Relaxed crystal structures

Nb3B8 (Fmmm), relaxed in PBE:
{"group": "Fmmm", "cell": {"a": 6.119, "b": 10.587, "c": 6.608}, "sites": [["Nb", "4b", 0, 0, 0.5], ["Nb", "8e", 0.25, 0.25, 0], ["B", "16m", 0, 0.1646, 0.2436], ["B", "16k", 0.25, 0.0821, 0.25]]}

Nb5B12 (P6/mmm), relaxed in PBE:
{"group": "P6/mmm", "cell": {"a": 5.316, "c": 6.632}, "sites": [["Nb", "1a", 0, 0, 0], ["Nb", "2c", "1/3", "2/3", 0], ["Nb", "2d", "1/3", "2/3", 0.5], ["B", "12n", 0.3299, 0, 0.2541]]}

Nb2B5 (C2/m), relaxed in PBE:
{"group": "C2/m", "cell": {"a": 11.314, "b": 5.312, "c": 4.507, "beta": 97.18}, "sites": [["Nb", "4i", 0.1995, 0, 0.6023], ["Nb", "4i", 0.4005, 0, 0.1998], ["B", "8j", 0.0963, 0.3289, 0.2925], ["B", "8j", 0.3046, 0.335, 0.9053], ["B", "4h", 0, 0.1648, 0.5]]}

Nb2B3 (Cmcm), relaxed in PBE:
{"group": "Cmcm", "cell": {"a": 3.313, "b": 19.53, "c": 3.133}, "sites": [["Nb", "4c", 0, 0.4311, 0.25], ["Nb", "4c", 0, 0.7025, 0.25], ["B", "4c", 0, 0.023, 0.25], ["B", "4c", 0, 0.1156, 0.25], ["B", "4c", 0, 0.8349, 0.25]]}

MgNb2B5 (Cmcm), relaxed in PBE:
{"group": "Cmcm", "cell": {"a": 3.363, "b": 30.212, "c": 3.099}, "sites": [["Nb", "4c", 0, 0.4564, 0.25], ["Mg", "4c", 0, 0.6339, 0.25], ["Nb", "4c", 0, 0.2808, 0.25], ["B", "4c", 0, 0.015, 0.25], ["B", "4c", 0, 0.0746, 0.25], ["B", "4c", 0, 0.8966, 0.25], ["B", "4c", 0, 0.837, 0.25], ["B", "4c", 0, 0.1952, 0.25]]}

Nb3B8 (C2/m), relaxed in PBE:
{"group": "C2/m", "cell": {"a": 7.295, "b": 5.299, "c": 6.106, "beta": 115}, "sites": [["Nb", "2c", 0, 0, 0.5], ["Nb", "4i", 0.503, 0, 0.2499], ["B", "8j", 0.2511, 0.3337, 0.1232], ["B", "8j", 0.2566, 0.334, 0.6336]]}

Nb2MoB8 (C2/m), relaxed in PBE:
{"group": "C2/m", "cell": {"a": 7.158, "b": 5.278, "c": 6.107, "beta": 115.11}, "sites": [["Mo", "2c", 0, 0, 0.5], ["Nb", "4i", 0.5011, 0, 0.2502], ["B", "8j", 0.2502, 0.3324, 0.1236], ["B", "8j", 0.2579, 0.3336, 0.634]]}

NbBeB (P-6m2), relaxed in PBE:
{"group": "P-6m2", "cell": {"a": 3.276, "c": 3.261}, "sites": [["Nb", "1a", 0, 0, 0], ["B", "1d", "1/3", "2/3", 0.5], ["Be", "1f", "2/3", "1/3", 0.5]]}

ZrBeB (P-6m2), relaxed in PBE:
{"group": "P-6m2", "cell": {"a": 3.413, "c": 3.486}, "sites": [["Zr", "1a", 0, 0, 0], ["B", "1d", "1/3", "2/3", 0.5], ["Be", "1f", "2/3", "1/3", 0.5]]}
